Relaxed surfaces of CoTiO3 (R-3)

Miller indices refer to the conventional cell with roughly a = 5.1 Å, c = 13.9 Å. A slab's termination, or an adsorbate's site, needn't be the most stable one. Unless it was free, the lattice is the bulk crystal's, which may come from another functional.

A (0001) slab (4 Co, 12 O and 4 Ti atoms), relaxed in r2SCAN:
20
Lattice="5.0515 0 0 -2.5257 4.3747 0 0 0 23.3127" pbc="T T F"
Co 0 2.916 7.939
O 3.489 0.11 8.248
O 0.877 1.298 8.248
O 3.211 2.966 8.248
Ti 2.526 1.458 9.076
Ti 0 0 9.567
O 1.68 0.133 10.442
O 4.096 1.388 10.442
O 1.801 2.853 10.442
Co 0 2.916 11.379
Co 2.526 1.458 11.934
O 0.725 1.521 12.871
O -1.57 2.987 12.871
O 0.846 4.241 12.871
Ti 0 0 13.746
Ti 0 2.916 14.237
O -0.686 1.408 15.065
O 1.649 3.077 15.065
O -0.963 4.264 15.065
Co 2.526 1.458 15.374

A (0001) slab with CO added as an adsorbate (1 C, 4 Co, 13 O and 4 Ti atoms), relaxed in r2SCAN with the first 11 atoms held:
22
Lattice="5.0515 0 0 -2.5257 4.3747 0 0 0 23.3127" pbc="T T F"
Co 0 2.916 6.689
O 3.489 0.11 6.998
O 0.877 1.298 6.998
O 3.211 2.966 6.998
Ti 2.526 1.458 7.826
Ti 0 0 8.317
O 1.68 0.133 9.192
O 4.096 1.388 9.192
O 1.801 2.853 9.192
Co 0 2.916 10.129
Co 2.526 1.458 10.684
O 0.708 1.519 11.608
O -1.564 3.001 11.609
O 0.856 4.227 11.608
Ti 0 0 12.484
Ti 0 2.916 12.971
O -0.742 1.418 13.785
O 1.668 3.023 13.785
O -0.927 4.307 13.785
Co 2.525 1.458 14.409
C 2.526 1.457 16.271
O 2.526 1.456 17.406

A (0001) slab with CO added as an adsorbate (1 C, 4 Co, 13 O and 4 Ti atoms, net moment 2 μB), relaxed in r2SCAN with the first 11 atoms held:
22
Lattice="5.0515 0 0 -2.5257 4.3747 0 0 0 23.3127" pbc="T T F"
Co 0 2.916 6.689
O 3.489 0.11 6.998
O 0.877 1.298 6.998
O 3.211 2.966 6.998
Ti 2.526 1.458 7.826
Ti 0 0 8.317
O 1.68 0.133 9.192
O 4.096 1.388 9.192
O 1.801 2.853 9.192
Co 0 2.916 10.129
Co 2.526 1.458 10.684
O 0.708 1.527 11.56
O -1.561 2.996 11.576
O 0.865 4.232 11.558
Ti -0.001 0.006 12.48
Ti -0.009 2.92 12.959
O -0.714 1.396 13.747
O 1.664 3.026 13.731
O -0.883 4.372 13.724
Co 2.56 1.502 14.463
C 2.988 2.28 16.015
O 3.253 2.792 16.998

A (0001) slab with H2O added as an adsorbate (4 Co, 2 H, 13 O and 4 Ti atoms), relaxed in r2SCAN with the first 11 atoms held:
23
Lattice="5.0515 0 0 -2.5257 4.3747 0 0 0 23.3127" pbc="T T F"
Co 0 2.916 6.689
O 3.489 0.11 6.998
O 0.877 1.298 6.998
O 3.211 2.966 6.998
Ti 2.526 1.458 7.826
Ti 0 0 8.317
O 1.68 0.133 9.192
O 4.096 1.388 9.192
O 1.801 2.853 9.192
Co 0 2.916 10.129
Co 2.526 1.458 10.684
O 0.708 1.534 11.618
O -1.564 2.987 11.62
O 0.864 4.251 11.616
Ti -2.504 4.367 12.494
Ti 0.026 2.931 12.968
O 1.68 3.092 13.791
O -0.922 4.29 13.763
O -0.649 1.435 13.909
Co 2.546 1.476 14.323
H 0.472 1.247 15.411
O 1.247 1.42 16
H 1.109 2.327 16.296

A (0001) slab with H2O added as an adsorbate (4 Co, 2 H, 13 O and 4 Ti atoms), relaxed in r2SCAN with the first 11 atoms held:
23
Lattice="5.0515 0 0 -2.5257 4.3747 0 0 0 23.3127" pbc="T T F"
Co 0 2.916 6.689
O 3.489 0.11 6.998
O 0.877 1.298 6.998
O 3.211 2.966 6.998
Ti 2.526 1.458 7.826
Ti 0 0 8.317
O 1.68 0.133 9.192
O 4.096 1.388 9.192
O 1.801 2.853 9.192
Co 0 2.916 10.129
Co 2.526 1.458 10.684
O 0.731 1.495 11.618
O -1.571 2.995 11.611
O 0.837 4.219 11.63
Ti 5.033 0.005 12.509
Ti 0.023 2.89 12.944
O -0.632 1.353 13.787
O 1.561 3.093 13.861
O -1.107 4.013 13.98
Co 3.049 2.322 14.656
H 1.893 0.38 15.169
O 2.358 0.93 15.92
H 3.091 0.364 16.189
